Relaxed structures: R-3m RbTmS2(0001) on Pm-3m KMgF3(100)

6 cells of RbTmS2(0001) on 5 of KMgF3(100), with [11-20] along [010]; the film is strained by −0.8% and −4.5% in the plane and +1.8% along its normal. The learned potential PET-MAD placed the film on the substrate, for up to three pairs of terminations. DFT then relaxed up to 6 Å on each side of the interface, with the rest of the substrate held and the rest of the film rigid, and the same atoms of each slab alone.

The interface (75 F, 25 K, 25 Mg, 18 Rb, 36 S and 18 Tm atoms), relaxed in r2SCAN+rVV10:
197
Lattice="3.95 0 0 0 19.7499 0 0 0 57.6" pbc="T T F"
K 3.949 -0.001 7.344
F 1.971 1.975 7.269
K 3.949 3.949 7.344
F 1.971 5.925 7.269
K 3.949 7.899 7.344
F 1.971 9.875 7.269
K 3.949 11.849 7.344
F 1.971 13.825 7.269
K 3.949 15.799 7.344
F 1.971 17.775 7.269
Mg 1.972 1.975 9.248
Mg 1.972 5.925 9.248
Mg 1.972 9.875 9.248
Mg 1.972 13.825 9.248
Mg 1.972 17.775 9.248
F 1.974 0 9.264
F 3.948 1.975 9.263
F 1.974 3.95 9.264
F 3.948 5.925 9.263
F 1.974 7.9 9.264
F 3.948 9.875 9.263
F 1.974 11.85 9.264
F 3.948 13.825 9.263
F 1.974 15.8 9.264
F 3.948 17.775 9.263
F 1.973 1.975 11.24
F 1.973 5.925 11.24
F 1.973 9.875 11.24
F 1.973 13.825 11.24
F 1.973 17.775 11.24
K 3.947 3.946 11.252
K 3.947 7.896 11.252
K 3.947 11.846 11.252
K 3.947 15.796 11.252
K 3.947 19.746 11.252
F 1.975 0 13.226
F 0 1.975 13.226
Mg 1.975 1.975 13.226
F 1.975 3.95 13.226
F 0 5.925 13.226
Mg 1.975 5.925 13.226
F 1.975 7.9 13.226
F 0 9.875 13.226
Mg 1.975 9.875 13.226
F 1.975 11.85 13.226
F 0 13.825 13.226
Mg 1.975 13.825 13.226
F 1.975 15.8 13.226
F 0 17.775 13.226
Mg 1.975 17.775 13.226
K 0 0 15.201
F 1.975 1.975 15.201
K 0 3.95 15.201
F 1.975 5.925 15.201
K 0 7.9 15.201
F 1.975 9.875 15.201
K 0 11.85 15.201
F 1.975 13.825 15.201
K 0 15.8 15.201
F 1.975 17.775 15.201
F 1.975 0 17.176
F 0 1.975 17.176
Mg 1.975 1.975 17.176
F 1.975 3.95 17.176
F 0 5.925 17.176
Mg 1.975 5.925 17.176
F 1.975 7.9 17.176
F 0 9.875 17.176
Mg 1.975 9.875 17.176
F 1.975 11.85 17.176
F 0 13.825 17.176
Mg 1.975 13.825 17.176
F 1.975 15.8 17.176
F 0 17.775 17.176
Mg 1.975 17.775 17.176
K 0 0 19.151
F 1.975 1.975 19.151
K 0 3.95 19.151
F 1.975 5.925 19.151
K 0 7.9 19.151
F 1.975 9.875 19.151
K 0 11.85 19.151
F 1.975 13.825 19.151
K 0 15.8 19.151
F 1.975 17.775 19.151
F 0 1.98 21.124
Mg 1.975 1.98 21.12
F 1.975 3.961 21.14
F 1.975 7.89 21.14
F 0 9.873 21.123
Mg 1.975 9.873 21.117
F 0 13.825 21.15
Mg 1.975 13.833 21.143
F 1.975 15.799 21.129
F 0 17.775 21.142
Mg 1.975 17.768 21.135
F 1.975 19.748 21.15
F 0 5.926 21.173
Mg 1.975 5.925 21.151
F 1.975 11.854 21.152
F 1.975 2.024 23.081
F 1.975 9.832 23.075
K 0 11.887 23.145
F 1.975 13.872 23.141
F 1.975 17.729 23.125
K 0 19.727 23.134
K 0 3.965 23.172
F 1.975 5.925 23.183
K 0 7.882 23.169
K 0.001 15.798 23.186
F 1.975 0 25.031
Mg 1.976 1.928 25.003
F 0 1.963 25.038
Mg 1.975 9.916 24.985
F 0 9.889 25.051
F 1.975 11.849 25.05
Mg 1.976 13.802 25.117
F 0 17.75 25.149
Mg 1.975 17.81 25.084
F 0 5.919 25.213
Mg 1.975 5.933 25.166
F 0.001 13.861 25.172
F 1.976 3.913 25.276
F 1.975 7.943 25.256
F 1.976 15.81 25.274
Rb 0.005 3.144 27.617
Rb 0.004 15.921 27.55
Rb 0.006 8.992 27.745
S 1.981 1.818 29.579
S 0.006 11.586 29.618
S 1.98 14.876 29.619
S 0.006 18.237 29.569
S 0.006 5.187 29.724
S 1.981 8.282 29.843
Tm 0.006 0.68 31.062
Tm 0.006 13.818 31.112
Tm 1.981 17.16 31.078
Tm 1.981 4.012 31.156
Tm 1.981 10.596 31.154
Tm 0.006 7.277 31.332
S 0.006 2.889 32.606
S 1.981 12.803 32.635
S 0.006 16.072 32.582
S 1.981 19.38 32.57
S 0.006 9.537 32.704
S 1.981 6.162 32.752
Rb 1.981 1.859 35.009
Rb 0.006 5.151 35.009
Rb 1.981 8.442 35.009
Rb 0.006 11.734 35.009
Rb 1.981 15.026 35.009
Rb 0.006 18.317 35.009
S 0.005 0.745 37.378
S 1.98 4.037 37.378
S 0.005 7.328 37.378
S 1.98 10.62 37.378
S 0.005 13.912 37.378
S 1.98 17.203 37.378
Tm 0.006 2.957 38.879
Tm 1.981 6.248 38.879
Tm 0.006 9.54 38.879
Tm 1.981 12.832 38.879
Tm 0.006 16.123 38.879
Tm 1.981 19.415 38.879
S 1.981 1.876 40.381
S 0.006 5.167 40.381
S 1.981 8.459 40.381
S 0.006 11.751 40.381
S 1.981 15.042 40.381
S 0.006 18.334 40.381
Rb 0.006 0.762 42.747
Rb 1.981 4.053 42.747
Rb 0.006 7.345 42.747
Rb 1.981 10.637 42.747
Rb 0.006 13.928 42.747
Rb 1.981 17.22 42.747
S 0.004 2.993 45.089
S 1.979 6.276 45.081
S 0.004 9.576 45.089
S 1.979 12.859 45.081
S 0.004 16.16 45.089
S 1.979 19.442 45.081
Tm 1.978 1.897 46.639
Tm 0.003 5.216 46.635
Tm 1.978 8.48 46.639
Tm 0.003 11.799 46.635
Tm 1.978 15.064 46.639
Tm 0.003 18.383 46.635
S 0.006 0.828 48.173
S 1.979 4.147 48.172
S 0.006 7.411 48.173
S 1.979 10.731 48.172
S 0.006 13.994 48.173
S 1.979 17.314 48.172
Rb 0.006 3.06 50.268
Rb 0.006 9.644 50.268
Rb 0.006 16.227 50.268

The strained slab of R-3m RbTmS2(0001) alone (18 Rb, 36 S and 18 Tm atoms), relaxed in r2SCAN+rVV10:
72
Lattice="3.95 0 0 0 19.7499 0 0 0 35.84" pbc="T T F"
Rb 0.013 2.828 6.651
Rb 0.013 9.412 6.65
Rb 0.013 15.997 6.65
S 1.988 1.76 8.701
S 0.013 5.086 8.684
S 1.988 8.343 8.7
S 0.013 11.669 8.684
S 1.988 14.927 8.7
S 0.013 18.253 8.685
Tm 0.013 0.684 10.197
Tm 1.988 4.012 10.179
Tm 0.013 7.268 10.197
Tm 1.988 10.595 10.179
Tm 0.013 13.851 10.196
Tm 1.988 17.178 10.179
S 0.013 2.917 11.676
S 1.988 6.213 11.689
S 0.013 9.5 11.676
S 1.988 12.796 11.688
S 0.013 16.083 11.675
S 1.988 19.38 11.689
Rb 1.988 1.866 14.053
Rb 0.013 5.158 14.053
Rb 1.988 8.45 14.053
Rb 0.013 11.741 14.053
Rb 1.988 15.033 14.053
Rb 0.013 18.325 14.053
S 0.013 0.752 16.422
S 1.988 4.044 16.422
S 0.013 7.335 16.422
S 1.988 10.627 16.422
S 0.013 13.919 16.422
S 1.988 17.21 16.422
Tm 0.014 2.964 17.923
Tm 1.988 6.256 17.923
Tm 0.014 9.547 17.923
Tm 1.988 12.839 17.923
Tm 0.014 16.131 17.923
Tm 1.988 19.422 17.923
S 1.988 1.883 19.425
S 0.013 5.175 19.425
S 1.988 8.466 19.425
S 0.013 11.758 19.425
S 1.988 15.05 19.425
S 0.013 18.341 19.425
Rb 0.013 0.769 21.791
Rb 1.988 4.061 21.791
Rb 0.013 7.352 21.791
Rb 1.988 10.644 21.791
Rb 0.013 13.936 21.791
Rb 1.988 17.227 21.791
S 0.011 3 24.134
S 1.986 6.283 24.125
S 0.011 9.583 24.134
S 1.986 12.866 24.125
S 0.011 16.167 24.134
S 1.986 19.45 24.125
Tm 1.985 1.904 25.683
Tm 0.01 5.223 25.679
Tm 1.985 8.488 25.683
Tm 0.01 11.807 25.679
Tm 1.985 15.071 25.683
Tm 0.01 18.39 25.679
S 0.013 0.835 27.217
S 1.986 4.154 27.216
S 0.013 7.418 27.217
S 1.986 10.738 27.216
S 0.013 14.001 27.217
S 1.986 17.321 27.216
Rb 0.013 3.068 29.312
Rb 0.013 9.651 29.312
Rb 0.013 16.234 29.312

The interface (75 F, 25 K, 25 Mg, 18 Rb, 36 S and 18 Tm atoms), relaxed in r2SCAN+rVV10:
197
Lattice="3.95 0 0 0 19.7499 0 0 0 57.6" pbc="T T F"
F 1.966 0 7.256
F 3.947 1.976 7.256
F 1.966 3.949 7.256
F 3.947 5.926 7.256
F 1.966 7.899 7.256
F 3.947 9.876 7.256
F 1.966 11.85 7.256
F 3.947 13.826 7.256
F 1.966 15.799 7.256
F 3.947 17.776 7.256
Mg 1.971 1.976 7.365
Mg 1.971 5.926 7.365
Mg 1.971 9.876 7.365
Mg 1.971 13.826 7.365
Mg 1.971 17.776 7.365
K 3.947 -0.001 9.249
K 3.947 3.949 9.249
K 3.947 7.899 9.249
K 3.947 11.849 9.249
K 3.947 15.799 9.249
F 1.974 1.975 9.304
F 1.974 5.925 9.304
F 1.974 9.875 9.304
F 1.974 13.825 9.304
F 1.974 17.775 9.304
F 1.971 0.001 11.278
Mg 1.976 1.976 11.285
F 3.948 1.974 11.277
F 1.971 3.95 11.278
Mg 1.976 5.926 11.285
F 3.948 5.925 11.277
F 1.971 7.901 11.278
Mg 1.976 9.876 11.285
F 3.948 9.874 11.277
F 1.971 11.851 11.278
Mg 1.976 13.826 11.285
F 3.948 13.825 11.277
F 1.971 15.8 11.278
Mg 1.976 17.776 11.285
F 3.948 17.774 11.277
K 0 0 13.266
F 1.975 1.975 13.266
K 0 3.95 13.266
F 1.975 5.925 13.266
K 0 7.9 13.266
F 1.975 9.875 13.266
K 0 11.85 13.266
F 1.975 13.825 13.266
K 0 15.8 13.266
F 1.975 17.775 13.266
F 1.975 0 15.241
F 0 1.975 15.241
Mg 1.975 1.975 15.241
F 1.975 3.95 15.241
F 0 5.925 15.241
Mg 1.975 5.925 15.241
F 1.975 7.9 15.241
F 0 9.875 15.241
Mg 1.975 9.875 15.241
F 1.975 11.85 15.241
F 0 13.825 15.241
Mg 1.975 13.825 15.241
F 1.975 15.8 15.241
F 0 17.775 15.241
Mg 1.975 17.775 15.241
K 0 0 17.216
F 1.975 1.975 17.216
K 0 3.95 17.216
F 1.975 5.925 17.216
K 0 7.9 17.216
F 1.975 9.875 17.216
K 0 11.85 17.216
F 1.975 13.825 17.216
K 0 15.8 17.216
F 1.975 17.775 17.216
F 1.975 0 19.191
F 0 1.975 19.191
Mg 1.975 1.975 19.191
F 1.975 3.95 19.191
F 0 5.925 19.191
Mg 1.975 5.925 19.191
F 1.975 7.9 19.191
F 0 9.875 19.191
Mg 1.975 9.875 19.191
F 1.975 11.85 19.191
F 0 13.825 19.191
Mg 1.975 13.825 19.191
F 1.975 15.8 19.191
F 0 17.775 19.191
Mg 1.975 17.775 19.191
K 0 19.737 21.149
F 1.975 1.991 21.166
K 0 3.958 21.178
F 1.975 5.915 21.181
K 0 7.886 21.166
F 1.975 9.869 21.158
K 0 11.872 21.158
F 1.975 13.852 21.186
K 0 15.795 21.197
F 1.975 17.746 21.181
F 0 1.978 23.126
Mg 1.975 1.977 23.149
F 1.975 7.9 23.148
F 0 9.873 23.104
Mg 1.975 9.875 23.13
F 1.975 11.856 23.107
F 1.975 19.744 23.078
F 1.975 3.94 23.19
F 0 5.924 23.164
Mg 1.975 5.916 23.185
F 0 13.824 23.173
Mg 1.975 13.844 23.2
F 1.975 15.804 23.239
F 0 17.769 23.163
Mg 1.975 17.758 23.187
K 3.95 0.018 24.919
K 3.95 11.784 24.984
F 1.975 1.871 25.115
F 1.976 5.934 25.143
K 0 8.004 25.084
F 1.975 9.915 25.087
K 0 3.843 25.208
F 1.975 13.76 25.168
F 1.976 17.886 25.163
K 3.949 15.856 25.38
Rb 1.97 19.493 27.682
Rb 1.969 6.262 27.819
Rb 1.97 12.718 27.754
S 1.969 1.972 29.742
S 1.969 15.103 29.669
S 3.944 18.374 29.707
S 3.944 5.187 29.814
S 1.969 8.544 29.779
S 3.944 11.752 29.808
Tm 3.944 0.867 31.216
Tm 3.944 14.043 31.204
Tm 1.969 17.293 31.203
Tm 1.969 4.116 31.297
Tm 3.944 7.456 31.267
Tm 1.969 10.712 31.305
S 1.969 12.974 32.724
S 3.944 16.245 32.702
S 1.969 19.512 32.702
S 3.944 3.046 32.768
S 1.969 6.359 32.757
S 3.944 9.651 32.786
Rb 1.969 2.016 35.111
Rb 3.944 5.308 35.111
Rb 1.969 8.599 35.111
Rb 3.944 11.891 35.111
Rb 1.969 15.183 35.111
Rb 3.944 18.474 35.111
S 3.943 0.902 37.48
S 1.968 4.194 37.48
S 3.943 7.485 37.48
S 1.968 10.777 37.48
S 3.943 14.068 37.48
S 1.968 17.36 37.48
Tm 3.944 3.114 38.981
Tm 1.969 6.405 38.981
Tm 3.944 9.697 38.981
Tm 1.969 12.989 38.981
Tm 3.944 16.28 38.981
Tm 1.969 19.572 38.981
S 1.969 2.033 40.483
S 3.944 5.324 40.483
S 1.969 8.616 40.483
S 3.944 11.908 40.483
S 1.969 15.199 40.483
S 3.944 18.491 40.483
Rb 3.944 0.919 42.849
Rb 1.969 4.21 42.849
Rb 3.944 7.502 42.849
Rb 1.969 10.794 42.849
Rb 3.944 14.085 42.849
Rb 1.969 17.377 42.849
S 3.941 3.141 45.183
S 1.967 6.442 45.191
S 3.941 9.724 45.183
S 1.967 13.025 45.191
S 3.941 16.308 45.183
S 1.967 19.608 45.191
Tm 1.966 2.081 46.737
Tm 3.941 5.346 46.741
Tm 1.966 8.665 46.737
Tm 3.941 11.929 46.741
Tm 1.966 15.248 46.737
Tm 3.941 18.512 46.741
S 3.942 1.012 48.274
S 1.969 4.276 48.275
S 3.942 7.596 48.274
S 1.969 10.86 48.275
S 3.942 14.179 48.274
S 1.969 17.443 48.275
Rb 1.968 6.509 50.37
Rb 1.968 13.092 50.37
Rb 1.968 19.676 50.37
